Relaxed structures from a DFT study of H2O2 adsorbed on bare cubic TaN(100), distorted

They can include metastable forms and reference structures, such as a clean host or a free molecule. Learned potentials proposed many of the starting structures, and made any amorphous part.

A slab (H2N48O2Ta48), relaxed in r2SCAN+rVV10 with the first 32 atoms held:
100
Lattice="12.4087 0 0 0 12.4087 0 0 0 22" pbc="T T F"
N 0 0 5
N 3.102 0 5
N 6.204 0 5
N 9.306 0 5
Ta 1.551 1.551 5
Ta 4.653 1.551 5
Ta 7.755 1.551 5
Ta 10.858 1.551 5
N 0 3.102 5
N 3.102 3.102 5
N 6.204 3.102 5
N 9.306 3.102 5
Ta 1.551 4.653 5
Ta 4.653 4.653 5
Ta 7.755 4.653 5
Ta 10.858 4.653 5
N 0 6.204 5
N 3.102 6.204 5
N 6.204 6.204 5
N 9.306 6.204 5
Ta 1.551 7.755 5
Ta 4.653 7.755 5
Ta 7.755 7.755 5
Ta 10.858 7.755 5
N 0 9.306 5
N 3.102 9.306 5
N 6.204 9.306 5
N 9.306 9.306 5
Ta 1.551 10.858 5
Ta 4.653 10.858 5
Ta 7.755 10.858 5
Ta 10.858 10.858 5
Ta 9.169 0.002 7.115
N 4.615 1.36 7.101
N 10.86 1.375 7.147
N 1.595 1.738 7.1
N 7.761 1.72 7.142
Ta 9.453 3.09 7.111
N 1.602 4.464 7.106
N 7.778 4.478 7.14
N 4.593 4.835 7.104
N 10.839 4.824 7.144
Ta 9.158 6.212 7.114
N 4.613 7.564 7.075
N 10.848 7.586 7.144
N 1.593 7.946 7.098
N 7.757 7.928 7.148
Ta 9.446 9.309 7.114
N 1.6 10.669 7.102
N 7.765 10.688 7.149
N 4.608 11.042 7.103
N 10.851 11.028 7.146
Ta 2.89 0 7.159
Ta 6.294 -0.001 7.238
Ta 3.32 3.09 7.161
Ta 6.057 3.107 7.19
Ta 12.321 3.102 7.23
Ta 0.147 6.203 7.195
Ta 2.885 6.209 7.164
Ta 6.279 6.207 7.223
Ta 3.323 9.303 7.17
Ta 6.051 9.302 7.201
Ta 12.32 9.307 7.232
Ta 0.153 12.407 7.196
Ta 7.636 1.442 9.239
Ta 4.772 1.487 9.219
Ta 1.437 1.622 9.219
Ta 10.987 1.663 9.243
Ta 10.984 4.532 9.24
Ta 1.431 4.573 9.222
Ta 4.787 4.76 9.229
Ta 7.625 4.775 9.24
Ta 1.423 7.829 9.221
Ta 10.977 7.872 9.241
Ta 10.983 10.742 9.242
Ta 1.43 10.781 9.222
Ta 4.774 10.959 9.226
Ta 7.634 10.979 9.243
N 9.319 3.098 9.345
N 9.292 6.208 9.344
Ta 7.611 7.63 9.251
Ta 4.751 7.675 9.27
N 9.315 9.308 9.344
N 3.067 0.003 9.37
N 9.303 0.002 9.352
N 3.139 3.11 9.353
N 3.059 6.193 9.357
N 3.125 9.315 9.35
N 6.238 3.107 9.538
N 12.369 6.201 9.541
N 6.243 9.324 9.542
N 12.377 12.407 9.548
N 6.183 0.01 9.91
N 0.028 3.097 9.91
N 0.024 9.306 9.911
N 6.227 6.176 10.04
O 4.479 7.917 11.502
H 5.765 6.545 11.697
H 4.876 8.773 11.738
O 5.199 7.003 12.39

A slab (H2N48O2Ta48), relaxed in r2SCAN+rVV10 with the first 32 atoms held:
100
Lattice="12.4087 0 0 0 12.4087 0 0 0 22" pbc="T T F"
N 0 0 5
N 3.102 0 5
N 6.204 0 5
N 9.306 0 5
Ta 1.551 1.551 5
Ta 4.653 1.551 5
Ta 7.755 1.551 5
Ta 10.858 1.551 5
N 0 3.102 5
N 3.102 3.102 5
N 6.204 3.102 5
N 9.306 3.102 5
Ta 1.551 4.653 5
Ta 4.653 4.653 5
Ta 7.755 4.653 5
Ta 10.858 4.653 5
N 0 6.204 5
N 3.102 6.204 5
N 6.204 6.204 5
N 9.306 6.204 5
Ta 1.551 7.755 5
Ta 4.653 7.755 5
Ta 7.755 7.755 5
Ta 10.858 7.755 5
N 0 9.306 5
N 3.102 9.306 5
N 6.204 9.306 5
N 9.306 9.306 5
Ta 1.551 10.858 5
Ta 4.653 10.858 5
Ta 7.755 10.858 5
Ta 10.858 10.858 5
N 4.609 1.36 7.102
N 10.844 1.385 7.149
N 1.603 1.74 7.101
N 7.772 1.723 7.141
Ta 9.449 3.116 7.11
N 1.599 4.466 7.103
N 7.749 4.487 7.109
N 4.612 4.84 7.103
N 10.862 4.828 7.145
Ta 9.167 6.197 7.131
N 4.606 7.565 7.095
N 10.848 7.586 7.148
N 1.604 7.947 7.1
N 7.774 7.922 7.142
Ta 9.453 9.309 7.112
N 1.601 10.672 7.103
N 7.764 10.681 7.146
N 4.613 11.045 7.102
N 10.854 11.032 7.147
Ta 9.166 12.402 7.114
Ta 0.15 0.004 7.196
Ta 2.891 0.002 7.16
Ta 3.322 3.101 7.161
Ta 6.056 3.102 7.195
Ta 12.325 3.1 7.227
Ta 0.153 6.209 7.195
Ta 2.889 6.205 7.16
Ta 6.3 6.203 7.233
Ta 3.322 9.308 7.159
Ta 6.061 9.302 7.191
Ta 12.324 9.309 7.228
Ta 6.297 12.407 7.229
Ta 7.63 1.428 9.239
Ta 4.773 1.465 9.222
Ta 1.438 1.624 9.221
Ta 10.989 1.666 9.244
Ta 11.011 4.524 9.243
Ta 1.443 4.572 9.22
Ta 4.787 4.743 9.226
Ta 4.763 7.685 9.216
Ta 7.617 7.652 9.241
Ta 1.44 7.834 9.219
Ta 10.998 7.884 9.246
Ta 10.989 10.745 9.242
Ta 1.438 10.784 9.222
Ta 4.776 10.934 9.221
Ta 7.635 10.973 9.242
N 9.3 0.001 9.349
N 9.323 3.106 9.329
Ta 7.651 4.746 9.272
N 9.322 9.312 9.342
N 3.144 3.1 9.358
N 3.073 6.204 9.365
N 9.315 6.231 9.365
N 3.14 9.312 9.366
N 3.069 12.407 9.369
N 12.379 0.002 9.547
N 6.227 3.088 9.521
N 12.382 6.205 9.541
N 6.237 9.31 9.547
N 0.041 3.093 9.923
N 6.159 6.238 9.94
N 0.038 9.312 9.916
N 6.182 12.406 9.918
H 9.396 5.876 11.202
O 7.886 4.761 11.513
H 7.226 5.42 11.808
O 9.16 5.342 12.006

A slab (H2N48O2Ta48), relaxed in r2SCAN+rVV10 with the first 32 atoms held:
100
Lattice="12.4087 0 0 0 12.4087 0 0 0 22" pbc="T T F"
N 0 0 5
N 3.102 0 5
N 6.204 0 5
N 9.306 0 5
Ta 1.551 1.551 5
Ta 4.653 1.551 5
Ta 7.755 1.551 5
Ta 10.858 1.551 5
N 0 3.102 5
N 3.102 3.102 5
N 6.204 3.102 5
N 9.306 3.102 5
Ta 1.551 4.653 5
Ta 4.653 4.653 5
Ta 7.755 4.653 5
Ta 10.858 4.653 5
N 0 6.204 5
N 3.102 6.204 5
N 6.204 6.204 5
N 9.306 6.204 5
Ta 1.551 7.755 5
Ta 4.653 7.755 5
Ta 7.755 7.755 5
Ta 10.858 7.755 5
N 0 9.306 5
N 3.102 9.306 5
N 6.204 9.306 5
N 9.306 9.306 5
Ta 1.551 10.858 5
Ta 4.653 10.858 5
Ta 7.755 10.858 5
Ta 10.858 10.858 5
N 4.598 1.367 7.104
N 10.839 1.381 7.143
N 1.601 1.741 7.102
N 7.77 1.715 7.149
Ta 9.444 3.11 7.115
N 1.589 4.466 7.096
N 7.752 4.483 7.147
N 4.629 4.847 7.07
N 10.853 4.827 7.142
Ta 9.163 6.195 7.114
N 4.599 7.568 7.104
N 10.841 7.585 7.142
N 1.603 7.939 7.105
N 7.776 7.93 7.135
Ta 9.45 9.316 7.113
N 1.594 10.669 7.1
N 7.756 10.683 7.144
N 4.606 11.046 7.101
N 10.857 11.031 7.146
Ta 9.163 12.397 7.112
Ta 0.147 0.003 7.192
Ta 2.882 -0.001 7.159
Ta 3.321 3.117 7.168
Ta 6.054 3.101 7.205
Ta 12.317 3.1 7.226
Ta 0.154 6.207 7.191
Ta 2.891 6.199 7.174
Ta 6.287 6.204 7.235
Ta 3.318 9.307 7.161
Ta 6.054 9.301 7.192
Ta 12.321 9.307 7.228
Ta 6.289 12.407 7.23
Ta 7.626 1.427 9.247
Ta 4.776 1.458 9.224
Ta 1.425 1.632 9.221
Ta 10.98 1.666 9.241
Ta 10.978 4.536 9.24
Ta 1.409 4.556 9.222
Ta 7.64 7.64 9.234
Ta 4.798 7.671 9.229
Ta 1.417 7.857 9.224
Ta 10.982 7.875 9.239
Ta 10.982 10.745 9.244
Ta 1.43 10.783 9.22
Ta 4.772 10.932 9.221
Ta 7.628 10.969 9.242
N 3.12 3.086 9.35
N 9.317 3.099 9.345
Ta 4.748 4.693 9.254
Ta 7.623 4.778 9.255
N 9.3 6.2 9.348
N 9.317 9.311 9.349
N 9.297 12.406 9.348
N 3.057 6.221 9.383
N 3.136 9.308 9.356
N 3.064 12.407 9.36
N 12.372 0.002 9.543
N 6.253 3.086 9.534
N 12.376 6.207 9.532
N 6.239 9.305 9.54
N 0.011 3.096 9.928
N 0.016 9.316 9.928
N 6.18 12.4 9.926
N 6.216 6.227 9.957
H 3.109 5.851 11.205
O 4.574 4.674 11.499
H 5.276 5.317 11.738
O 3.36 5.333 12.016

A slab (H2N48O2Ta48), relaxed in r2SCAN+rVV10 with the first 32 atoms held:
100
Lattice="12.4087 0 0 0 12.4087 0 0 0 22" pbc="T T F"
N 0 0 5
N 3.102 0 5
N 6.204 0 5
N 9.306 0 5
Ta 1.551 1.551 5
Ta 4.653 1.551 5
Ta 7.755 1.551 5
Ta 10.858 1.551 5
N 0 3.102 5
N 3.102 3.102 5
N 6.204 3.102 5
N 9.306 3.102 5
Ta 1.551 4.653 5
Ta 4.653 4.653 5
Ta 7.755 4.653 5
Ta 10.858 4.653 5
N 0 6.204 5
N 3.102 6.204 5
N 6.204 6.204 5
N 9.306 6.204 5
Ta 1.551 7.755 5
Ta 4.653 7.755 5
Ta 7.755 7.755 5
Ta 10.858 7.755 5
N 0 9.306 5
N 3.102 9.306 5
N 6.204 9.306 5
N 9.306 9.306 5
Ta 1.551 10.858 5
Ta 4.653 10.858 5
Ta 7.755 10.858 5
Ta 10.858 10.858 5
N 4.6 1.359 7.103
N 10.848 1.376 7.139
N 1.601 1.739 7.094
N 7.779 1.706 7.145
Ta 9.453 3.103 7.109
N 1.603 4.462 7.096
N 7.777 4.494 7.145
N 4.599 4.84 7.102
N 10.849 4.829 7.142
Ta 2.884 6.215 7.147
Ta 9.177 6.231 7.126
N 4.604 7.569 7.105
N 10.867 7.614 7.129
N 7.736 7.924 7.129
N 1.548 7.961 7.099
Ta 3.298 9.305 7.146
Ta 9.443 9.307 7.105
N 1.551 10.65 7.103
N 7.733 10.684 7.127
N 4.603 11.041 7.106
N 10.868 10.996 7.128
Ta 2.883 12.395 7.148
Ta 9.179 12.374 7.12
Ta 6.286 -0.001 7.231
Ta 3.324 3.099 7.165
Ta 6.063 3.1 7.186
Ta 12.316 3.102 7.223
Ta 0.151 6.215 7.194
Ta 6.286 6.201 7.231
Ta 6.036 9.305 7.186
Ta 0.148 12.392 7.2
Ta 12.247 9.309 7.352
Ta 7.623 1.436 9.239
Ta 4.766 1.467 9.222
Ta 1.438 1.638 9.208
Ta 10.984 1.672 9.238
Ta 10.99 4.524 9.241
Ta 1.441 4.555 9.209
Ta 4.767 4.736 9.222
Ta 7.624 4.767 9.242
Ta 7.611 7.646 9.23
Ta 1.459 7.745 9.204
Ta 4.761 7.671 9.218
Ta 1.461 10.867 9.208
Ta 4.765 10.937 9.219
Ta 7.621 10.967 9.229
N 9.284 0.007 9.34
N 9.315 3.102 9.346
N 3.14 9.304 9.337
N 9.22 9.303 9.275
N 3.064 0.011 9.389
N 3.14 3.099 9.368
N 3.062 6.19 9.387
N 9.284 6.201 9.36
Ta 10.903 7.862 9.434
N 12.373 0.011 9.5
N 6.233 3.101 9.537
N 12.383 6.18 9.489
N 6.207 9.306 9.534
Ta 10.902 10.754 9.5
N 0.129 9.305 9.687
N 6.176 0.001 9.916
N 0.03 3.099 9.92
N 6.176 6.201 9.921
O 10.799 7.905 11.403
O 10.697 10.712 11.398
H 10.224 7.254 11.816
H 10.78 9.831 11.808

A slab (H2N48O2Ta48), relaxed in rev-vdW-DF2 with the first 32 atoms held:
100
Lattice="12.4534 0 0 0 12.4534 0 0 0 22.0792" pbc="T T F"
N 0 0 5.018
N 3.113 0 5.018
N 6.226 0 5.018
N 9.339 0 5.018
Ta 1.557 1.557 5.018
Ta 4.67 1.557 5.018
Ta 7.783 1.557 5.018
Ta 10.897 1.557 5.018
N 0 3.113 5.018
N 3.113 3.113 5.018
N 6.226 3.113 5.018
N 9.339 3.113 5.018
Ta 1.557 4.67 5.018
Ta 4.67 4.67 5.018
Ta 7.783 4.67 5.018
Ta 10.897 4.67 5.018
N 0 6.226 5.018
N 3.113 6.226 5.018
N 6.226 6.226 5.018
N 9.339 6.226 5.018
Ta 1.557 7.783 5.018
Ta 4.67 7.783 5.018
Ta 7.783 7.783 5.018
Ta 10.897 7.783 5.018
N 0 9.339 5.018
N 3.113 9.339 5.018
N 6.226 9.339 5.018
N 9.339 9.339 5.018
Ta 1.557 10.897 5.018
Ta 4.67 10.897 5.018
Ta 7.783 10.897 5.018
Ta 10.897 10.897 5.018
N 10.888 1.395 7.143
N 7.798 4.495 7.136
N 4.662 4.841 7.134
N 10.883 7.587 7.145
N 7.793 7.974 7.089
N 7.831 10.72 7.135
N 4.653 11.067 7.127
Ta 9.18 0.014 7.184
N 4.666 1.371 7.166
N 1.571 1.726 7.159
N 7.794 1.737 7.174
Ta 3.279 3.094 7.162
Ta 6.11 3.108 7.249
Ta 9.514 3.111 7.178
Ta 12.336 3.127 7.217
N 1.611 4.51 7.161
N 10.867 4.85 7.163
Ta 9.171 6.237 7.241
Ta 2.998 6.263 7.162
Ta 6.367 6.26 7.22
N 4.685 7.659 7.218
N 1.556 7.958 7.151
Ta 3.27 9.335 7.158
Ta 6.089 9.341 7.166
Ta 9.525 9.324 7.183
Ta 12.311 9.33 7.225
N 1.548 10.719 7.163
N 10.872 11.062 7.151
Ta 2.963 12.446 7.197
Ta 6.348 -0.001 7.258
Ta 0.113 6.215 7.257
Ta 0.106 12.447 7.251
Ta 4.749 4.565 9.239
Ta 7.739 4.65 9.24
Ta 4.743 10.921 9.226
Ta 7.728 10.993 9.244
Ta 1.478 1.489 9.276
Ta 4.743 1.547 9.277
Ta 7.697 1.509 9.289
Ta 10.981 1.533 9.263
Ta 1.445 4.74 9.27
Ta 10.961 4.717 9.274
Ta 1.462 7.707 9.256
Ta 7.745 7.713 9.291
Ta 10.967 7.764 9.26
Ta 10.986 10.944 9.266
Ta 1.459 10.998 9.275
N 3.114 3.102 9.42
N 9.364 3.106 9.43
N 3.113 6.229 9.417
N 3.134 9.325 9.361
N 6.228 9.331 9.407
N 9.359 9.36 9.395
N 3.108 0.006 9.502
N 9.33 0.013 9.49
N 6.167 6.197 9.476
N 9.339 6.2 9.536
N 0.019 3.124 9.601
N 0.024 9.349 9.588
N 6.261 3.087 9.683
N 12.432 0.017 9.808
N 12.419 6.233 9.787
Ta 4.67 7.779 9.805
N 6.202 12.45 9.754
O 7.561 7.778 11.512
O 4.894 7.812 11.558
H 6.566 7.779 11.742
H 7.98 7.04 11.991

A slab (H2N48O2Ta48), relaxed in vdW-DF2 with the first 32 atoms held:
100
Lattice="12.7711 0 0 0 12.7711 0 0 0 22.6424" pbc="T T F"
N 0 0 5.146
N 3.193 0 5.146
N 6.385 0 5.146
N 9.578 0 5.146
Ta 1.596 1.596 5.146
Ta 4.789 1.596 5.146
Ta 7.981 1.596 5.146
Ta 11.175 1.596 5.146
N 0 3.193 5.146
N 3.193 3.193 5.146
N 6.385 3.193 5.146
N 9.578 3.193 5.146
Ta 1.596 4.789 5.146
Ta 4.789 4.789 5.146
Ta 7.981 4.789 5.146
Ta 11.175 4.789 5.146
N 0 6.385 5.146
N 3.193 6.385 5.146
N 6.385 6.385 5.146
N 9.578 6.385 5.146
Ta 1.596 7.981 5.146
Ta 4.789 7.981 5.146
Ta 7.981 7.981 5.146
Ta 11.175 7.981 5.146
N 0 9.578 5.146
N 3.193 9.578 5.146
N 6.385 9.578 5.146
N 9.578 9.578 5.146
Ta 1.596 11.175 5.146
Ta 4.789 11.175 5.146
Ta 7.981 11.175 5.146
Ta 11.175 11.175 5.146
N 11.156 1.572 7.249
N 11.125 4.825 7.249
N 7.78 7.987 7.201
Ta 3.442 0.076 7.34
Ta 6.351 0.158 7.345
Ta 9.358 2.995 7.338
Ta 6.348 3.124 7.308
N 8.021 4.822 7.295
Ta 0.292 6.15 7.324
Ta 9.665 6.609 7.323
N 11.557 7.678 7.335
N 1.691 8.014 7.262
N 4.806 7.979 7.267
Ta 9.642 9.52 7.342
Ta 0.009 9.593 7.344
Ta 6.198 9.773 7.32
N 8.056 11.073 7.305
N 1.781 11.282 7.327
Ta 9.29 0.208 7.423
N 1.69 1.545 7.392
Ta 3.493 3.126 7.352
Ta 0.161 3.267 7.444
Ta 6.158 6.152 7.391
Ta 3.421 9.788 7.401
N 10.861 11.433 7.362
Ta 12.765 12.596 7.372
Ta 3.382 6.136 7.471
N 1.955 4.563 7.849
N 7.683 1.722 8.246
N 4.855 11.41 8.181
N 4.779 1.57 8.262
N 4.92 4.436 8.427
Ta 11.155 1.794 9.443
Ta 8.384 4.983 9.382
Ta 8.257 8.001 9.371
Ta 1.515 8.163 9.437
Ta 11.474 4.735 9.472
N 3.174 6.644 9.511
Ta 11.341 8.127 9.483
Ta 7.937 11.044 9.499
Ta 11.288 11.005 9.516
Ta 1.403 11.079 9.523
Ta 1.222 1.583 9.595
N 9.716 3.401 9.557
N 6.592 6.431 9.604
N 6.488 9.38 9.579
N 9.509 0.074 9.694
N 0.182 6.384 9.651
N 3.134 9.611 9.735
N 12.57 12.732 9.718
Ta 1.462 4.49 9.813
N 9.853 6.497 9.795
Ta 4.882 7.739 9.777
N 9.638 9.633 9.813
N 2.868 12.751 9.831
Ta 4.986 10.734 10.039
Ta 7.594 0.95 10.115
Ta 4.223 1.495 10.194
N 2.868 2.906 10.193
Ta 5.82 4.342 10.337
N 12.769 9.591 10.267
N 12.592 3.129 10.403
N 6.358 12.159 10.62
N 6.028 2.411 10.747
O 4.916 7.814 11.719
O 5.534 5.146 12.159
H 5.14 6.997 12.216
H 5.412 4.578 12.933

A slab (H2N48O2Ta48), relaxed in RPBE with the first 32 atoms held:
100
Lattice="12.5552 0 0 0 12.5552 0 0 0 22.2596" pbc="T T F"
N 0 0 5.059
N 3.139 0 5.059
N 6.277 0 5.059
N 9.416 0 5.059
Ta 1.569 1.569 5.059
Ta 4.708 1.569 5.059
Ta 7.846 1.569 5.059
Ta 10.986 1.569 5.059
N 0 3.139 5.059
N 3.139 3.139 5.059
N 6.277 3.139 5.059
N 9.416 3.139 5.059
Ta 1.569 4.708 5.059
Ta 4.708 4.708 5.059
Ta 7.846 4.708 5.059
Ta 10.986 4.708 5.059
N 0 6.277 5.059
N 3.139 6.277 5.059
N 6.277 6.277 5.059
N 9.416 6.277 5.059
Ta 1.569 7.846 5.059
Ta 4.708 7.846 5.059
Ta 7.846 7.846 5.059
Ta 10.986 7.846 5.059
N 0 9.416 5.059
N 3.139 9.416 5.059
N 6.277 9.416 5.059
N 9.416 9.416 5.059
Ta 1.569 10.986 5.059
Ta 4.708 10.986 5.059
Ta 7.846 10.986 5.059
Ta 10.986 10.986 5.059
N 7.84 8.044 7.146
Ta 9.269 0.034 7.218
N 4.653 1.379 7.208
N 10.994 1.397 7.224
N 1.611 1.742 7.195
N 7.847 1.749 7.244
Ta 3.326 3.143 7.242
Ta 9.566 3.118 7.215
N 1.638 4.55 7.2
N 7.86 4.533 7.182
N 4.709 4.904 7.179
N 10.953 4.881 7.229
Ta 2.994 6.303 7.239
N 10.982 7.648 7.222
N 1.594 8.02 7.189
Ta 3.336 9.402 7.222
Ta 6.131 9.437 7.229
Ta 9.581 9.391 7.217
N 1.587 10.79 7.185
N 7.904 10.831 7.201
N 4.65 11.175 7.174
N 10.953 11.154 7.233
Ta 6.359 0.015 7.287
Ta 6.153 3.133 7.296
Ta 12.484 3.149 7.283
Ta 0.138 6.26 7.285
Ta 6.415 6.318 7.299
Ta 9.26 6.294 7.256
N 4.728 7.711 7.253
Ta 12.455 9.406 7.288
Ta 0.129 12.544 7.285
Ta 2.927 12.543 7.257
Ta 4.807 1.507 9.346
Ta 1.467 1.655 9.338
Ta 11.111 1.698 9.349
Ta 1.445 4.629 9.338
Ta 4.78 4.593 9.303
Ta 11.106 4.622 9.347
Ta 7.794 4.708 9.287
Ta 1.469 7.899 9.308
Ta 11.115 7.948 9.339
Ta 11.113 10.884 9.347
Ta 1.464 10.95 9.317
Ta 4.82 11.05 9.297
Ta 7.739 11.119 9.309
Ta 7.717 1.484 9.361
Ta 7.791 7.754 9.353
N 3.099 0.001 9.514
N 9.396 0.007 9.484
N 9.423 3.135 9.52
N 3.124 6.299 9.457
N 9.436 6.25 9.522
N 3.183 9.408 9.465
N 6.282 9.412 9.509
N 9.438 9.428 9.471
N 3.164 3.118 9.567
N 6.213 6.22 9.591
N 12.523 0.013 9.677
N 12.541 6.274 9.685
N 6.308 3.114 9.773
Ta 4.736 7.807 9.906
N 0.02 3.146 10.032
N 0.037 9.421 9.963
N 6.25 12.548 9.997
O 4.896 7.845 11.669
O 7.653 7.825 11.658
H 6.671 7.822 11.88
H 8.045 7.063 12.117

A slab (H2N48O2Ta48), relaxed in rev-vdW-DF2 with the first 32 atoms held:
100
Lattice="12.4534 0 0 0 12.4534 0 0 0 22.0792" pbc="T T F"
N 0 0 5.018
N 3.113 0 5.018
N 6.226 0 5.018
N 9.339 0 5.018
Ta 1.557 1.557 5.018
Ta 4.67 1.557 5.018
Ta 7.783 1.557 5.018
Ta 10.897 1.557 5.018
N 0 3.113 5.018
N 3.113 3.113 5.018
N 6.226 3.113 5.018
N 9.339 3.113 5.018
Ta 1.557 4.67 5.018
Ta 4.67 4.67 5.018
Ta 7.783 4.67 5.018
Ta 10.897 4.67 5.018
N 0 6.226 5.018
N 3.113 6.226 5.018
N 6.226 6.226 5.018
N 9.339 6.226 5.018
Ta 1.557 7.783 5.018
Ta 4.67 7.783 5.018
Ta 7.783 7.783 5.018
Ta 10.897 7.783 5.018
N 0 9.339 5.018
N 3.113 9.339 5.018
N 6.226 9.339 5.018
N 9.339 9.339 5.018
Ta 1.557 10.897 5.018
Ta 4.67 10.897 5.018
Ta 7.783 10.897 5.018
Ta 10.897 10.897 5.018
N 4.643 1.375 7.148
N 1.583 1.739 7.14
N 1.583 4.485 7.141
N 4.644 4.848 7.147
N 4.644 7.603 7.147
N 10.905 7.63 7.147
N 1.566 7.974 7.137
Ta 9.497 9.339 7.143
N 1.566 10.706 7.141
N 7.783 10.729 7.149
N 4.644 11.076 7.148
Ta 2.929 -0.001 7.175
N 10.895 1.389 7.16
N 7.801 1.716 7.169
Ta 3.303 3.112 7.187
Ta 6.103 3.112 7.229
Ta 9.481 3.115 7.155
N 7.799 4.511 7.169
N 10.896 4.838 7.161
Ta 0.138 6.237 7.23
Ta 2.931 6.224 7.175
Ta 9.213 6.242 7.173
N 7.783 7.948 7.153
Ta 3.294 9.34 7.168
Ta 6.089 9.339 7.229
N 10.903 11.046 7.154
Ta 0.135 12.438 7.233
Ta 9.213 12.436 7.163
Ta 6.327 0.001 7.258
Ta 12.35 3.113 7.257
Ta 6.327 6.225 7.258
Ta 12.296 9.341 7.315
Ta 1.494 7.763 9.245
Ta 1.495 10.913 9.249
Ta 4.751 1.524 9.265
Ta 7.679 1.483 9.275
Ta 1.482 1.595 9.252
Ta 10.991 1.649 9.267
Ta 1.485 4.62 9.254
Ta 10.996 4.57 9.27
Ta 4.753 4.702 9.265
Ta 7.681 4.746 9.279
Ta 4.754 7.746 9.259
Ta 7.67 7.697 9.261
N 9.269 9.338 9.321
Ta 4.758 10.928 9.26
Ta 7.68 10.984 9.258
N 3.086 0.006 9.447
N 9.33 0.012 9.395
N 3.152 3.11 9.447
N 9.332 3.113 9.414
N 3.085 6.217 9.447
N 9.331 6.217 9.417
N 3.157 9.338 9.411
N 12.43 0.013 9.546
N 12.439 6.201 9.536
Ta 10.947 7.861 9.451
Ta 10.946 10.821 9.523
N 6.246 3.114 9.613
N 0.112 9.338 9.634
N 6.241 9.339 9.592
N 6.189 0.006 9.798
N 0.042 3.11 9.788
N 6.189 6.219 9.805
O 10.86 7.949 11.433
O 10.772 10.736 11.431
H 10.82 9.826 11.814
H 10.303 7.293 11.886

A slab (H2N48O2Ta48), relaxed in vdW-DF2 with the first 32 atoms held:
100
Lattice="12.7711 0 0 0 12.7711 0 0 0 22.6424" pbc="T T F"
N 0 0 5.146
N 3.193 0 5.146
N 6.385 0 5.146
N 9.578 0 5.146
Ta 1.596 1.596 5.146
Ta 4.789 1.596 5.146
Ta 7.981 1.596 5.146
Ta 11.175 1.596 5.146
N 0 3.193 5.146
N 3.193 3.193 5.146
N 6.385 3.193 5.146
N 9.578 3.193 5.146
Ta 1.596 4.789 5.146
Ta 4.789 4.789 5.146
Ta 7.981 4.789 5.146
Ta 11.175 4.789 5.146
N 0 6.385 5.146
N 3.193 6.385 5.146
N 6.385 6.385 5.146
N 9.578 6.385 5.146
Ta 1.596 7.981 5.146
Ta 4.789 7.981 5.146
Ta 7.981 7.981 5.146
Ta 11.175 7.981 5.146
N 0 9.578 5.146
N 3.193 9.578 5.146
N 6.385 9.578 5.146
N 9.578 9.578 5.146
Ta 1.596 11.175 5.146
Ta 4.789 11.175 5.146
Ta 7.981 11.175 5.146
Ta 11.175 11.175 5.146
N 4.703 1.389 7.325
N 11.124 1.49 7.343
N 1.646 1.796 7.309
Ta 9.635 3.322 7.331
N 1.636 4.617 7.332
N 4.72 4.952 7.333
Ta 9.518 6.271 7.342
N 4.709 7.775 7.328
N 11.141 7.944 7.308
N 8.002 8.07 7.341
N 1.603 8.201 7.336
Ta 9.618 9.734 7.335
N 4.724 11.335 7.339
N 11.296 11.259 7.316
Ta 9.538 12.587 7.339
Ta 0.185 0.011 7.395
N 8.034 1.667 7.359
Ta 3.427 3.175 7.374
Ta 6.196 3.158 7.402
N 7.891 4.644 7.389
N 11.26 4.944 7.387
Ta 0.182 6.426 7.399
Ta 2.934 6.405 7.362
Ta 6.173 9.544 7.392
Ta 3.399 9.563 7.37
N 1.592 10.98 7.361
N 7.844 11.04 7.381
Ta 2.934 12.766 7.366
Ta 12.711 3.202 7.508
Ta 6.417 6.369 7.511
Ta 6.406 12.766 7.519
Ta 12.661 9.574 7.653
Ta 7.835 1.436 9.538
Ta 1.45 1.714 9.53
Ta 11.316 1.742 9.534
Ta 1.458 4.652 9.54
Ta 4.909 7.851 9.541
Ta 7.798 7.851 9.528
N 9.491 9.563 9.538
N 3.162 0.001 9.599
Ta 4.931 1.48 9.552
N 3.2 3.185 9.596
N 9.614 3.19 9.598
Ta 11.333 4.621 9.579
Ta 4.924 4.893 9.552
Ta 7.825 4.945 9.578
N 3.161 6.369 9.598
N 9.534 6.414 9.616
Ta 1.443 8.025 9.556
N 3.185 9.577 9.574
Ta 1.455 11.109 9.56
Ta 4.913 11.29 9.553
Ta 7.803 11.306 9.57
N 9.537 12.751 9.599
N 12.742 6.368 9.744
N 12.725 12.763 9.739
N 6.425 3.183 9.781
Ta 11.19 8.097 9.775
N 6.369 9.57 9.78
Ta 11.204 11.055 9.844
N 0.106 9.57 10.135
N 6.347 0.003 10.303
N 0.019 3.177 10.303
N 6.345 6.384 10.298
O 11.073 8.091 11.769
O 10.96 11.066 11.779
H 10.473 7.451 12.183
H 11.126 10.242 12.277
